Relaxed structures from a DFT study of an O vacancy holding one H in amorphous In-Ga-Zn oxide (In:Ga:Zn = 2:1:1)

They can include metastable forms and reference structures, such as a clean host or a free molecule. Learned potentials proposed many of the starting structures, and made any amorphous part.

A periodic cell (Ga18HIn36O98Zn18, charge +1), relaxed in r2SCAN:
171
Lattice="12.999 0 0 0 12.999 0 0 0 12.999" pbc="T T T"
O 4.311 7.551 0.012
In 7.544 9.345 0.032
In 6.618 0.457 0.257
O 1.47 2.727 0.303
In 10.436 4.726 0.289
O 9.619 9.504 0.375
O 0.59 10.196 0.442
O 7.861 11.717 0.373
In 2.161 11.658 0.731
In 3.473 2.737 0.842
In 6.776 3.916 0.843
In 0.561 4.595 0.778
O 8.526 5.047 0.848
O 10.772 12.274 0.85
In 10.599 1.315 0.895
In 12.962 8.117 1.088
O 4.748 4.327 1.177
H 4.37 0.223 1.38
O 4.864 1.09 1.372
O 11.773 3.258 1.406
O 12.151 6.103 1.459
O 8.379 0.969 1.675
Ga 8.041 6.711 1.668
Zn 5.417 10.727 1.675
O 0.581 12.876 1.671
Zn 3.676 8.055 1.76
O 1.823 7.688 1.938
In 12.231 11.195 1.881
O 3.718 11.73 2.032
Ga 8.298 12.108 2.17
O 7.559 8.816 2.288
O 9.674 6.995 2.439
O 11.815 9.185 2.413
In 9.704 9.117 2.454
O 1.632 4.795 2.684
O 6.607 6.415 2.84
O 4.789 9.172 2.831
O 6.556 11.937 2.761
O 2.941 2.054 2.917
O 7.356 3.705 2.866
O 10.72 1.386 3.082
O 9.562 11.209 3.135
Zn 1.345 0.738 3.17
Ga 11.777 2.901 3.224
Zn 4.618 1.075 3.423
In 11.297 6.249 3.418
Ga 1.73 6.554 3.381
In 8.279 1.994 3.548
Ga 6.238 8.201 3.492
Ga 2 3.405 3.81
Zn 3.609 10.977 3.803
O 0.387 2.391 4.032
O 12.409 11.338 4.041
O 11.053 4.311 4.054
Ga 6.995 5.052 4.072
O 0.134 6.801 4.228
O 6.265 1.525 4.352
O 3.222 6.865 4.364
In 10.759 12.737 4.443
O 9.832 8.849 4.606
O 8.606 0.162 4.686
O 4.457 12.518 4.733
O 1.908 12.758 4.656
O 2.581 9.79 4.837
Zn 11.498 9.769 5.011
Zn 8.885 10.528 5.025
In 6.526 12.398 4.96
O 5.621 4.575 5.218
O 9.044 2.834 5.321
O 8.23 5.771 5.283
O 5.861 7.831 5.26
O 7.052 10.396 5.308
O 2.72 3.83 5.389
Zn 3.869 5.388 5.401
In 1.064 11.049 5.484
Zn 5.615 2.719 5.743
O 10.944 6.456 5.77
Zn 9.216 7.45 5.77
In 3.733 8.338 5.875
Ga 3.162 0.19 6.004
Zn 0.002 1.965 5.989
In 10.19 4.438 6.006
Ga 12.702 7.075 6.011
O 10.407 11.237 5.961
O 11.639 0.628 6.129
O 12.775 8.909 6.155
In 8.443 1.295 6.529
Zn 6.728 6.52 6.468
O 4.287 1.546 6.746
O 1.566 1.308 6.906
Ga 6.713 9.529 6.884
Zn 2.734 2.817 7.042
O 11.971 3.365 7.053
O 3.824 6.442 7.145
O 2.714 11.806 7.139
O 6.98 12.826 7.088
O 0.74 6.179 7.177
O 7.957 8.104 7.215
O 4.935 9.436 7.23
O 6.872 2.509 7.307
O 0.017 11.397 7.307
Ga 11.249 12.179 7.393
O 9.157 4.524 7.821
O 2.357 8.868 7.763
O 9.748 0.536 7.925
Zn 0.519 9.536 7.863
O 6.38 5.435 8.006
Zn 11.218 1.917 8.174
Ga 7.448 3.979 8.198
In 5.639 0.956 8.449
O 2.53 4.121 8.445
In 0.127 4.622 8.445
In 4.504 4.858 8.525
In 2.269 6.943 8.525
In 3.644 10.448 8.53
O 7.312 10.367 8.508
In 1.275 12.845 8.463
O 10.32 11.018 8.68
In 8.446 12.115 8.794
O 12.211 0.308 9.014
O 11.325 5.448 9.17
O 4.979 2.885 9.323
In 8.355 8.742 9.346
O 4.762 12.111 9.345
Ga 9.758 4.529 9.594
O 12.861 9.105 9.588
O 2.498 0.979 9.802
O 10.444 2.755 9.798
Ga 11.242 9.904 9.785
O 1.935 11.253 9.798
O 7.281 0.501 9.88
O 0.497 3.141 9.891
O 0.884 6.205 9.892
Zn 5.364 7.533 9.914
O 7.891 3.664 9.983
O 4.018 6.195 10.097
O 10.252 8.388 10.091
O 7.204 7.263 10.189
O 4.868 9.387 10.238
In 2.555 2.963 10.256
In 11.583 6.79 10.669
In 6.129 11.148 10.74
Ga 11.597 12.868 10.694
In 8.672 1.87 10.878
Zn 5.878 3.256 10.991
O 8.058 10.278 11.041
In 3.328 12.552 11.046
O 9.759 12.987 10.999
O 2.423 8.34 11.071
In 11.978 2.934 11.242
O 9.537 5.614 11.195
In 1 9.928 11.239
O 11.733 11.061 11.198
Ga 1.487 6.835 11.503
Ga 7.76 6.129 11.556
O 3.893 3.383 11.78
O 6.295 5.02 11.927
Ga 4.05 9.074 11.948
O 5.259 12.654 11.938
O 12.307 1.007 11.997
O 12.878 7.74 12.031
O 12.125 4.846 12.061
O 3.017 10.629 12.139
In 9.712 11.27 12.295
O 6.991 2.315 12.389
In 4.218 5.528 12.401
O 9.996 2.692 12.451
O 2.082 5.584 12.655
O 5.595 10.001 12.837
Zn 1.051 0.894 12.864
O 7.628 7.303 12.969

A periodic cell (Ga18HIn36O98Zn18, charge +1), relaxed in HSE06:
171
Lattice="12.999 0 0 0 12.999 0 0 0 12.999" pbc="T T T"
In 7.534 9.336 0.044
In 6.605 0.46 0.254
O 1.464 2.738 0.348
In 10.426 4.647 0.32
O 9.583 9.532 0.382
O 0.623 10.196 0.389
O 7.853 11.754 0.383
In 2.185 11.677 0.681
In 3.471 2.722 0.826
In 0.567 4.613 0.776
O 10.793 12.279 0.847
In 10.558 1.3 0.931
In 6.772 3.935 0.851
O 8.541 5.039 0.869
In 12.975 8.109 1.045
O 4.737 4.309 1.138
H 4.366 0.205 1.408
O 4.856 1.073 1.372
O 11.75 3.245 1.425
O 12.171 6.1 1.457
O 8.381 0.97 1.708
Ga 8.071 6.717 1.671
Zn 3.662 8.019 1.719
Zn 5.391 10.693 1.718
O 0.611 12.846 1.68
O 1.808 7.68 1.934
In 12.26 11.196 1.854
O 3.707 11.729 2.015
Ga 8.273 12.111 2.187
O 7.578 8.787 2.291
O 11.816 9.207 2.313
In 9.721 9.123 2.447
O 9.695 7.004 2.451
O 1.605 4.813 2.702
O 6.624 6.388 2.815
O 4.793 9.101 2.785
O 6.545 11.925 2.785
O 2.95 2.072 2.914
O 7.348 3.696 2.863
O 10.749 1.36 3.092
O 9.547 11.207 3.129
Zn 1.357 0.748 3.172
Ga 11.783 2.882 3.235
Zn 4.641 1.123 3.424
In 11.305 6.217 3.393
Ga 1.698 6.574 3.392
Ga 6.228 8.16 3.458
In 8.261 1.993 3.562
Ga 2.001 3.416 3.802
Zn 3.49 11.134 3.824
O 0.399 2.385 4.032
O 12.396 11.312 4.036
O 11.083 4.301 4.071
Ga 6.985 5.045 4.068
O 0.094 6.843 4.216
O 6.281 1.538 4.367
O 3.161 6.877 4.413
In 10.755 12.72 4.442
O 9.834 8.854 4.598
O 1.952 12.709 4.623
O 8.605 0.162 4.686
O 4.469 12.581 4.748
O 2.581 9.832 4.843
Zn 8.878 10.53 4.998
In 6.523 12.407 4.969
Zn 11.477 9.777 5.065
O 5.606 4.569 5.196
O 5.841 7.815 5.226
O 9.068 2.819 5.311
O 8.21 5.768 5.278
O 7.055 10.426 5.34
O 2.72 3.829 5.379
Zn 3.861 5.396 5.409
In 1.038 11.055 5.477
Zn 5.631 2.727 5.767
O 10.918 6.436 5.773
Zn 9.203 7.448 5.753
In 3.757 8.377 5.834
Ga 3.164 0.203 6.023
Zn 12.992 1.972 5.998
In 10.183 4.431 6.001
Ga 12.662 7.066 6.002
O 10.394 11.245 5.967
O 11.654 0.61 6.11
O 12.744 8.888 6.195
In 8.455 1.29 6.521
Zn 6.718 6.532 6.469
O 4.3 1.551 6.768
O 1.579 1.291 6.875
Ga 6.724 9.56 6.906
Zn 2.741 2.817 7.028
O 11.969 3.361 7.077
O 0.709 6.131 7.128
O 2.723 11.818 7.147
O 6.99 12.84 7.088
O 3.856 6.439 7.16
O 7.942 8.117 7.215
O 4.942 9.449 7.214
O 6.909 2.511 7.301
O 0.026 11.403 7.292
Ga 11.252 12.184 7.39
O 9.174 4.505 7.821
O 2.368 8.869 7.751
O 9.757 0.54 7.911
Zn 0.531 9.543 7.872
O 6.384 5.415 7.993
Zn 11.22 1.912 8.196
Ga 7.459 3.976 8.208
In 5.669 0.964 8.448
O 2.578 4.099 8.444
In 2.247 6.918 8.402
In 0.092 4.645 8.468
O 7.341 10.382 8.516
In 3.657 10.456 8.514
In 1.283 12.845 8.457
In 4.524 4.858 8.567
O 10.326 11.039 8.689
In 8.455 12.135 8.801
O 12.221 0.296 9.016
O 11.322 5.467 9.231
O 5.047 2.889 9.323
O 4.788 12.103 9.344
In 8.346 8.755 9.354
Ga 9.759 4.513 9.595
O 12.878 9.185 9.61
O 2.495 0.985 9.793
O 10.458 2.753 9.822
O 0.973 6.185 9.816
Ga 11.24 9.924 9.803
O 1.965 11.268 9.782
O 7.311 0.542 9.854
O 0.496 3.172 9.897
Zn 5.373 7.526 9.933
O 7.932 3.678 9.988
O 10.241 8.41 10.08
In 2.541 2.963 10.238
O 4.082 6.154 10.157
O 7.221 7.265 10.188
O 4.865 9.374 10.237
Ga 11.579 12.868 10.693
In 11.427 6.771 10.773
In 6.109 11.12 10.768
In 8.673 1.877 10.887
O 9.745 0 11.007
Zn 5.868 3.241 11.022
In 3.351 12.568 11.022
O 2.398 8.345 11.133
O 8.031 10.28 11.059
In 11.988 2.92 11.248
O 9.528 5.618 11.206
In 1.047 9.957 11.22
O 11.676 11.076 11.22
Ga 1.459 6.82 11.446
Ga 7.75 6.131 11.56
O 3.866 3.36 11.764
O 6.308 5.01 11.946
Ga 4.047 9.064 11.945
O 5.278 12.668 11.912
O 12.317 1.008 11.969
O 12.832 7.662 12.008
O 12.092 4.802 12.092
O 3.06 10.646 12.109
In 9.692 11.291 12.311
O 6.992 2.315 12.415
In 4.201 5.516 12.369
O 9.983 2.654 12.473
O 2.062 5.587 12.622
O 5.602 9.996 12.845
Zn 1.036 0.91 12.874
O 7.662 7.301 12.971
O 4.327 7.531 12.981

A periodic cell (Ga18HIn36O98Zn18, charge +1), relaxed in r2SCAN:
171
Lattice="12.999 0 0 0 12.999 0 0 0 12.999" pbc="T T T"
In 7.43 9.417 0.086
O 5.492 10.144 0.066
In 6.438 0.575 0.24
O 9.537 9.604 0.438
O 7.819 11.824 0.357
Zn 0.509 1.391 0.495
O 0.449 10.208 0.536
O 10.938 12.396 0.577
In 0.514 4.647 0.708
In 3.457 3.222 0.785
In 6.526 3.951 0.86
In 10.423 1.349 0.967
O 8.352 5.006 0.962
O 5.283 2.22 1.092
O 4.613 4.91 1.121
In 0.001 8.141 1.187
In 2.114 11.264 1.169
O 12.256 2.851 1.355
O 12.366 6.168 1.556
O 0.802 12.874 1.646
O 8.392 0.959 1.724
Ga 7.99 6.748 1.683
H 5.399 12.896 1.688
Zn 3.817 7.927 1.762
Zn 5.378 10.934 1.832
In 12.041 11.255 1.9
O 1.912 7.763 2.008
Ga 8.356 12.079 2.144
O 9.73 6.962 2.307
O 7.582 8.717 2.324
In 9.681 9.101 2.489
O 3.57 11.58 2.465
O 1.737 4.704 2.628
O 11.82 9.193 2.556
O 2.999 2.048 2.686
Zn 4.86 1.236 2.756
O 7.168 3.656 2.898
O 6.6 6.434 2.934
O 4.816 9.09 2.942
O 9.883 11.312 2.888
O 6.85 11.503 2.979
O 10.844 1.302 3.058
Zn 1.649 0.608 3.213
Ga 11.953 2.769 3.188
Ga 1.773 6.485 3.339
In 11.307 6.162 3.363
In 8.113 1.96 3.533
Ga 6.29 8.198 3.613
Ga 2.101 3.309 3.78
O 11.12 4.188 3.918
Zn 3.822 10.478 4.036
O 12.594 11.395 3.999
O 0.523 2.294 4.074
Ga 6.978 5.019 4.088
O 6.079 1.295 4.25
O 0.178 6.682 4.218
O 3.233 6.761 4.399
In 10.764 12.686 4.422
O 8.628 0.146 4.637
O 9.888 8.796 4.607
Zn 11.703 9.664 4.724
O 2.094 12.913 4.871
In 6.641 12.223 4.955
O 2.479 9.63 5.073
O 9.003 2.831 5.199
O 5.646 4.508 5.263
O 8.228 5.755 5.265
O 4.693 11.696 5.277
O 2.869 3.61 5.374
Zn 3.871 5.26 5.405
O 5.866 7.871 5.419
O 7.203 10.228 5.473
Zn 9.025 10.275 5.51
In 1.143 11.172 5.541
Zn 5.52 2.607 5.606
O 10.953 6.338 5.678
Zn 9.271 7.375 5.777
In 10.199 4.354 5.913
O 10.573 11.173 5.909
Zn 0.038 1.923 5.985
Ga 12.699 6.983 5.969
In 3.656 8.149 6.025
Ga 3.54 12.888 6.026
O 11.699 0.565 6.075
O 12.661 8.793 6.16
In 8.525 1.298 6.458
Zn 6.778 6.42 6.511
O 4.294 1.421 6.736
Ga 6.644 9.287 6.922
O 11.872 3.334 7.005
O 7.098 12.791 7.025
O 6.877 2.443 7.127
Zn 2.755 2.726 7.131
O 3.759 6.277 7.137
O 0.683 6.092 7.202
O 2.661 11.809 7.244
O 1.309 1.546 7.32
O 8.05 8.015 7.269
O 0.058 11.336 7.352
Ga 11.335 12.167 7.371
O 9.12 4.469 7.722
O 4.975 8.96 7.684
Zn 0.476 9.428 7.8
O 9.793 0.538 7.869
O 2.322 8.759 7.858
O 6.37 5.381 8.041
Ga 7.397 3.883 8.101
Zn 11.254 1.893 8.217
In 5.726 0.949 8.368
In -0.001 4.548 8.396
In 2.238 6.774 8.534
O 7.257 10.315 8.511
O 2.556 4.073 8.58
In 3.571 10.401 8.555
O 10.308 10.972 8.573
In 8.474 12.045 8.568
In 1.262 12.893 8.555
In 4.515 4.811 8.665
O 12.172 0.25 9.016
O 5.16 2.837 9.231
O 11.256 5.477 9.185
O 4.731 12.164 9.155
In 8.328 8.732 9.397
Ga 9.666 4.527 9.513
Zn 5.183 7.907 9.516
O 12.787 9.009 9.553
Ga 11.218 9.934 9.732
O 7.309 0.288 9.796
O 10.425 2.771 9.795
O 7.898 3.54 9.848
O 1.914 11.242 9.836
O 0.361 3.236 9.922
O 0.835 6.302 9.985
O 3.972 6.414 9.995
O 10.222 8.438 10.127
O 2.295 0.982 10.158
O 6.947 7.435 10.153
In 11.771 6.996 10.444
O 4.762 9.684 10.361
In 2.326 3.009 10.505
In 6.247 11.329 10.523
In 8.668 1.784 10.795
Ga 11.655 12.888 10.757
In 3.42 12.488 10.914
Zn 5.923 3.215 10.961
O 9.812 12.981 10.972
O 9.262 5.631 11.066
O 8.016 10.269 11.081
O 11.823 11.046 11.13
In 11.888 2.975 11.297
O 2.374 8.576 11.286
In 0.855 10.023 11.28
Ga 7.534 6.273 11.45
O 3.944 3.623 11.63
Ga 1.476 7.016 11.576
O 6.247 5.026 11.833
O 5.266 12.732 11.763
O 12.444 1.071 11.902
O 11.945 4.898 12.146
O 12.837 7.861 12.082
Ga 4.03 9.334 12.062
O 7.142 2.25 12.199
In 4.228 5.769 12.194
O 2.886 10.947 12.31
In 9.62 11.313 12.275
O 10.003 2.725 12.485
O 2.055 5.694 12.64
O 1.591 2.879 12.908
In 10.04 4.849 12.913
O 7.616 7.354 12.949
O 4.345 7.718 12.95

A periodic cell (Ga18HIn36O98Zn18, charge +1), relaxed in HSE06:
171
Lattice="12.999 0 0 0 12.999 0 0 0 12.999" pbc="T T T"
In 7.427 9.404 0.078
O 5.499 10.119 0.073
In 6.417 0.573 0.223
O 9.502 9.633 0.445
O 7.815 11.868 0.367
Zn 0.496 1.391 0.506
O 0.465 10.216 0.527
O 10.949 12.397 0.586
In 0.51 4.647 0.713
In 3.456 3.218 0.767
In 6.501 3.986 0.889
In 10.419 1.336 1.007
O 8.345 5.001 0.956
O 5.287 2.246 1.071
O 4.586 4.91 1.108
In 2.119 11.284 1.142
In 0.009 8.151 1.173
O 12.248 2.827 1.371
O 12.418 6.186 1.576
Ga 8.013 6.747 1.686
Zn 3.805 7.929 1.742
O 0.819 12.869 1.653
H 5.401 12.918 1.673
O 8.416 0.968 1.766
Zn 5.38 10.912 1.837
In 12.05 11.254 1.9
O 1.905 7.774 2.018
Ga 8.346 12.091 2.158
O 9.739 6.963 2.331
O 7.591 8.707 2.334
O 3.568 11.546 2.441
In 9.686 9.101 2.482
O 11.811 9.207 2.507
O 1.725 4.715 2.644
Zn 4.872 1.268 2.746
O 3.008 2.064 2.687
O 7.167 3.665 2.904
O 6.612 6.425 2.925
O 4.812 9.069 2.94
O 9.869 11.31 2.894
O 6.84 11.516 2.983
O 10.889 1.271 3.072
Zn 1.66 0.626 3.219
Ga 11.964 2.755 3.199
In 11.32 6.135 3.343
Ga 1.751 6.496 3.343
In 8.088 1.967 3.546
Ga 6.283 8.18 3.601
Ga 2.106 3.321 3.777
O 11.131 4.178 3.922
Zn 3.817 10.478 4.031
O 12.59 11.373 4.002
O 0.536 2.301 4.084
Ga 6.971 5.024 4.096
O 6.08 1.308 4.249
O 0.157 6.682 4.225
O 3.192 6.768 4.43
In 10.756 12.676 4.426
O 8.621 0.152 4.642
O 9.894 8.794 4.6
Zn 11.696 9.667 4.749
O 2.105 12.904 4.87
In 6.634 12.232 4.953
O 2.493 9.649 5.109
O 9.012 2.824 5.192
O 5.636 4.511 5.255
O 8.217 5.755 5.271
O 4.692 11.716 5.257
O 2.876 3.608 5.368
Zn 3.863 5.266 5.41
O 5.867 7.88 5.412
O 7.202 10.26 5.501
Zn 9.022 10.274 5.471
In 1.148 11.185 5.531
Zn 5.518 2.611 5.617
O 10.944 6.313 5.684
Zn 9.275 7.367 5.77
In 10.193 4.344 5.913
O 10.563 11.179 5.909
Zn 0.033 1.92 5.996
Ga 12.682 6.963 5.973
In 3.658 8.15 6.033
Ga 3.544 12.884 6.034
O 11.7 0.555 6.069
O 12.642 8.765 6.175
In 8.522 1.301 6.449
Zn 6.785 6.429 6.524
O 4.301 1.413 6.744
Ga 6.645 9.292 6.922
O 11.859 3.333 7.021
O 7.096 12.802 7.019
O 6.888 2.442 7.122
Zn 2.753 2.72 7.12
O 3.77 6.283 7.146
O 0.663 6.07 7.212
O 1.312 1.536 7.322
O 8.043 8.021 7.271
O 0.068 11.33 7.333
O 2.668 11.813 7.253
Ga 11.346 12.168 7.36
O 9.129 4.452 7.729
O 4.975 8.975 7.676
Zn 0.488 9.42 7.789
O 9.781 0.552 7.857
O 2.331 8.743 7.875
O 6.378 5.363 8.041
Ga 7.404 3.868 8.113
Zn 11.24 1.884 8.228
In 5.739 0.951 8.365
In 12.944 4.559 8.409
In 2.241 6.748 8.514
O 7.271 10.317 8.517
In 3.57 10.401 8.549
In 8.471 12.048 8.533
O 2.603 4.061 8.576
O 10.312 11.006 8.569
In 1.266 12.89 8.55
In 4.535 4.811 8.68
O 12.179 0.241 9.012
O 4.74 12.163 9.146
O 5.2 2.839 9.23
O 11.244 5.504 9.223
In 8.313 8.735 9.404
Ga 9.665 4.519 9.521
Zn 5.175 7.912 9.521
O 12.767 9.026 9.545
Ga 11.207 9.968 9.729
O 7.324 0.268 9.78
O 10.449 2.779 9.816
O 7.921 3.506 9.845
O 1.918 11.245 9.829
O 0.38 3.29 9.938
O 0.838 6.34 9.968
O 3.971 6.409 9.991
O 2.312 0.979 10.147
O 10.212 8.469 10.095
O 6.945 7.439 10.161
In 11.8 7.081 10.376
O 4.756 9.692 10.355
In 2.341 3.001 10.466
In 6.254 11.332 10.502
In 8.677 1.761 10.798
Ga 11.664 12.883 10.756
In 3.433 12.485 10.891
Zn 5.934 3.206 10.976
O 9.827 12.974 10.982
O 9.222 5.6 11.067
O 7.997 10.274 11.097
O 11.848 11.05 11.121
In 11.913 2.952 11.306
O 2.353 8.597 11.313
In 0.858 10.042 11.273
Ga 7.515 6.272 11.461
O 3.925 3.621 11.618
Ga 1.465 7.027 11.572
O 5.269 12.713 11.748
O 6.232 5.025 11.848
O 12.492 1.06 11.873
O 12.822 7.849 12.076
Ga 4.03 9.343 12.055
O 7.151 2.215 12.185
O 11.92 4.824 12.21
In 4.205 5.763 12.188
O 2.899 10.969 12.299
In 9.591 11.342 12.299
O 10.005 2.661 12.489
O 2.04 5.7 12.625
O 1.587 2.887 12.949
In 9.99 4.768 12.865
O 4.326 7.714 12.927
O 7.624 7.351 12.955
